Relaxed structures: Pm-3m BaZrO3(110) on P42/mmc PtS(101)

3 cells of BaZrO3(110) on 3 of PtS(101), with [1-11] along [10-1]; the film is strained by +1.5% and −3.1% in the plane and +0.7% along its normal. The learned potential PET-MAD placed the film on the substrate, for up to three pairs of terminations. DFT then relaxed up to 6 Å on each side of the interface, with the rest of the substrate held and the rest of the film rigid, and the same atoms of each slab alone.

The interface (21 Ba, 63 O, 48 Pt, 48 S and 21 Zr atoms), relaxed in r2SCAN+rVV10:
201
Lattice="0 7.0396 0 -10.4293 0 0 0 0 57.6" pbc="T T F"
S -6.953 3.448 6.803
S -3.477 3.448 6.803
S -0.001 3.448 6.803
Pt -8.692 2.14 7.594
Pt -5.215 2.14 7.594
Pt -1.739 2.14 7.594
Pt -10.427 5.553 7.61
Pt -6.95 5.553 7.61
Pt -3.474 5.553 7.61
S -6.952 0.762 8.258
S -3.476 0.762 8.258
S 0.001 0.762 8.258
S -10.428 5.122 9.813
S -6.951 5.122 9.813
S -3.475 5.122 9.813
Pt -6.953 0.27 10.532
Pt -3.476 0.27 10.532
Pt 0 0.27 10.532
Pt -8.689 3.781 10.528
Pt -5.213 3.781 10.528
Pt -1.736 3.781 10.528
S -10.428 2.452 11.289
S -6.951 2.452 11.289
S -3.475 2.452 11.289
S -6.953 6.826 12.795
S -3.476 6.826 12.795
S 0 6.826 12.795
Pt -6.953 1.975 13.551
Pt -3.476 1.975 13.551
Pt 0 1.975 13.551
Pt -8.691 5.495 13.551
Pt -5.215 5.495 13.551
Pt -1.738 5.495 13.551
S -6.953 4.164 14.306
S -3.476 4.164 14.306
S 0 4.164 14.306
S -6.953 1.503 15.818
S -3.476 1.503 15.818
S 0 1.503 15.818
Pt -8.691 0.172 16.574
Pt -5.215 0.172 16.574
Pt -1.738 0.172 16.574
Pt -6.953 3.692 16.574
Pt -3.476 3.692 16.574
Pt 0 3.692 16.574
S -6.953 5.881 17.329
S -3.476 5.881 17.329
S 0 5.881 17.329
S -6.953 3.22 18.841
S -3.476 3.22 18.841
S 0 3.22 18.841
Pt -8.691 1.889 19.596
Pt -5.215 1.889 19.596
Pt -1.738 1.889 19.596
Pt -6.953 5.409 19.596
Pt -3.476 5.409 19.596
Pt 0 5.409 19.596
S -6.953 0.558 20.352
S -3.476 0.558 20.352
S 0 0.558 20.352
S -6.953 4.937 21.864
S -3.476 4.937 21.864
S 0 4.937 21.864
Pt -6.953 0.086 22.62
Pt -3.476 0.086 22.62
Pt 0 0.086 22.62
Pt -8.691 3.606 22.62
Pt -5.215 3.606 22.62
Pt -1.738 3.606 22.62
S -6.953 2.275 23.375
S -3.476 2.275 23.375
S 0 2.275 23.375
S -10.424 6.649 24.884
S -6.945 6.625 24.871
S -3.48 6.665 24.901
Pt -6.958 1.776 25.594
Pt -8.689 5.296 25.616
Pt -1.738 5.319 25.633
Pt -3.454 1.821 25.659
Pt -0.002 1.806 25.673
Pt -5.208 5.315 25.686
S -6.957 3.953 26.422
S -0.007 4.005 26.388
S -3.456 3.986 26.453
S -6.984 1.182 27.768
S -3.461 1.357 27.931
S -10.357 1.326 27.974
Pt -5.205 6.936 28.401
Pt -8.68 6.845 28.48
Pt -7.005 3.289 28.603
Pt -1.703 6.991 28.634
Pt -3.511 3.576 28.701
Pt -10.244 3.473 28.912
S -6.877 5.522 29.282
S -10.384 5.602 29.326
S -3.53 5.732 29.333
O -7.101 2.153 30.376
O -3.61 3.392 30.811
O -10.397 5.922 30.931
Ba -4.838 1.377 31.421
Ba -1.209 3.783 31.841
Zr -8.139 2.733 31.896
Zr -4.551 4.883 31.899
Zr -1.148 0.296 32.013
O -9.896 1.574 32.027
Ba -8.052 6.309 31.997
O -2.832 6.197 32.112
O -6.386 4.033 32.163
O -2.137 1.631 33.205
O -9.084 4.111 33.163
O -5.491 6.39 33.205
O -7.309 1.594 33.345
O -3.829 4.011 33.516
O -0.368 6.398 33.542
Zr -6.312 0.371 34.816
Zr -2.893 2.7 34.837
O -1.12 3.859 34.847
Ba -9.808 1.54 34.894
O -4.626 1.561 34.935
Ba -6.321 3.889 34.85
Zr -9.834 5.054 34.852
O -8.075 6.238 34.852
Ba -2.905 6.233 34.854
O -7.217 1.548 36.325
O -2.002 1.548 36.325
O -8.955 3.894 36.325
O -3.741 3.894 36.325
O -5.479 6.241 36.325
O -0.264 6.241 36.325
Zr -1.133 0.374 37.819
O -9.824 1.548 37.819
Ba -4.61 1.548 37.819
Zr -8.086 2.721 37.819
O -6.348 3.894 37.819
Ba -1.133 3.894 37.819
Zr -4.61 5.067 37.819
Ba -8.086 6.241 37.819
O -2.871 6.241 37.819
O -7.217 1.548 39.313
O -2.002 1.548 39.313
O -8.955 3.894 39.313
O -3.741 3.894 39.313
O -5.479 6.241 39.313
O -0.264 6.241 39.313
Zr -6.348 0.374 40.807
Ba -9.824 1.548 40.807
O -4.61 1.548 40.807
Zr -2.871 2.721 40.807
Ba -6.348 3.894 40.807
O -1.133 3.894 40.807
Zr -9.824 5.067 40.807
O -8.086 6.241 40.807
Ba -2.871 6.241 40.807
O -7.217 1.548 42.301
O -2.002 1.548 42.301
O -8.955 3.894 42.301
O -3.741 3.894 42.301
O -5.479 6.241 42.301
O -0.264 6.241 42.301
Zr -1.133 0.374 43.795
O -9.824 1.548 43.795
Ba -4.61 1.548 43.795
Zr -8.086 2.721 43.795
O -6.348 3.894 43.795
Ba -1.133 3.894 43.795
Zr -4.61 5.067 43.795
Ba -8.086 6.241 43.795
O -2.871 6.241 43.795
O -7.217 1.548 45.289
O -2.002 1.548 45.289
O -8.955 3.894 45.289
O -3.741 3.894 45.289
O -5.479 6.241 45.289
O -0.264 6.241 45.289
Ba -9.809 1.548 46.745
Ba -6.333 3.895 46.745
Ba -2.856 6.241 46.745
Zr -6.332 0.344 46.797
O -4.626 1.559 46.797
Zr -2.856 2.691 46.797
O -1.15 3.905 46.797
Zr -9.809 5.037 46.797
O -8.102 6.252 46.797
O -7.329 1.701 48.096
O -3.852 4.047 48.096
O -0.376 6.394 48.096
O -2.11 1.639 48.404
O -9.063 3.986 48.404
O -5.587 6.332 48.404
Zr -1.001 0.211 49.75
Zr -7.954 2.558 49.75
Zr -4.477 4.904 49.75
Ba -4.619 1.493 49.807
Ba -1.143 3.839 49.807
Ba -8.096 6.186 49.807
O -9.922 1.681 49.889
O -6.446 4.028 49.889
O -2.969 6.374 49.889
O -7.038 1.248 50.818
O -3.562 3.595 50.818
O -0.085 5.941 50.818

The strained slab of Pm-3m BaZrO3(110) alone (21 Ba, 63 O and 21 Zr atoms), relaxed in r2SCAN+rVV10:
105
Lattice="0 7.0396 0 -10.4293 0 0 0 0 33.6" pbc="T T F"
O -7.029 1.243 6.795
O -3.552 3.589 6.795
O -0.076 5.936 6.795
O -9.906 1.665 7.728
O -6.429 4.012 7.728
O -2.953 6.358 7.729
Ba -4.601 1.48 7.785
Ba -1.124 3.826 7.785
Ba -8.077 6.173 7.785
Zr -0.99 0.201 7.867
Zr -7.943 2.547 7.867
Zr -4.467 4.894 7.867
O -2.088 1.625 9.205
O -9.041 3.971 9.205
O -5.565 6.318 9.205
O -7.313 1.684 9.518
O -3.837 4.03 9.518
O -0.36 6.377 9.517
Zr -6.315 0.331 10.811
O -4.606 1.538 10.819
Zr -2.838 2.677 10.812
O -1.129 3.885 10.819
Zr -9.791 5.024 10.811
O -8.082 6.231 10.819
Ba -9.791 1.535 10.864
Ba -6.315 3.881 10.864
Ba -2.839 6.228 10.864
O -7.2 1.529 12.319
O -1.985 1.529 12.319
O -8.938 3.876 12.319
O -3.724 3.876 12.319
O -5.462 6.222 12.319
O -0.247 6.222 12.319
Zr -1.116 0.356 13.813
O -9.807 1.529 13.813
Ba -4.593 1.529 13.813
Zr -8.069 2.703 13.813
O -6.331 3.876 13.813
Ba -1.116 3.876 13.813
Zr -4.593 5.049 13.813
Ba -8.069 6.222 13.813
O -2.854 6.222 13.813
O -7.2 1.529 15.307
O -1.985 1.529 15.307
O -8.938 3.876 15.307
O -3.724 3.876 15.307
O -5.462 6.222 15.307
O -0.247 6.222 15.307
Zr -6.331 0.356 16.801
Ba -9.807 1.529 16.801
O -4.593 1.529 16.801
Zr -2.854 2.703 16.801
Ba -6.331 3.876 16.801
O -1.116 3.876 16.801
Zr -9.807 5.049 16.801
O -8.069 6.222 16.801
Ba -2.854 6.222 16.801
O -7.2 1.529 18.295
O -1.985 1.529 18.295
O -8.938 3.876 18.295
O -3.724 3.876 18.295
O -5.462 6.222 18.295
O -0.247 6.222 18.295
Zr -1.116 0.356 19.789
O -9.807 1.529 19.789
Ba -4.593 1.529 19.789
Zr -8.069 2.703 19.789
O -6.331 3.876 19.789
Ba -1.116 3.876 19.789
Zr -4.593 5.049 19.789
Ba -8.069 6.222 19.789
O -2.854 6.222 19.789
O -7.2 1.529 21.283
O -1.985 1.529 21.283
O -8.938 3.876 21.283
O -3.724 3.876 21.283
O -5.462 6.222 21.283
O -0.247 6.222 21.283
Ba -9.792 1.53 22.738
Ba -6.316 3.876 22.738
Ba -2.84 6.223 22.738
Zr -6.315 0.326 22.791
O -4.609 1.541 22.79
Zr -2.839 2.673 22.791
O -1.133 3.887 22.79
Zr -9.792 5.019 22.791
O -8.086 6.234 22.79
O -7.312 1.682 24.09
O -3.836 4.029 24.09
O -0.359 6.375 24.09
O -2.093 1.621 24.398
O -9.046 3.968 24.398
O -5.57 6.314 24.398
Zr -0.984 0.193 25.744
Zr -7.937 2.54 25.744
Zr -4.46 4.886 25.744
Ba -4.602 1.475 25.801
Ba -1.126 3.821 25.801
Ba -8.079 6.168 25.801
O -9.905 1.663 25.883
O -6.429 4.01 25.883
O -2.953 6.356 25.883
O -7.021 1.23 26.812
O -3.545 3.576 26.812
O -0.069 5.923 26.812
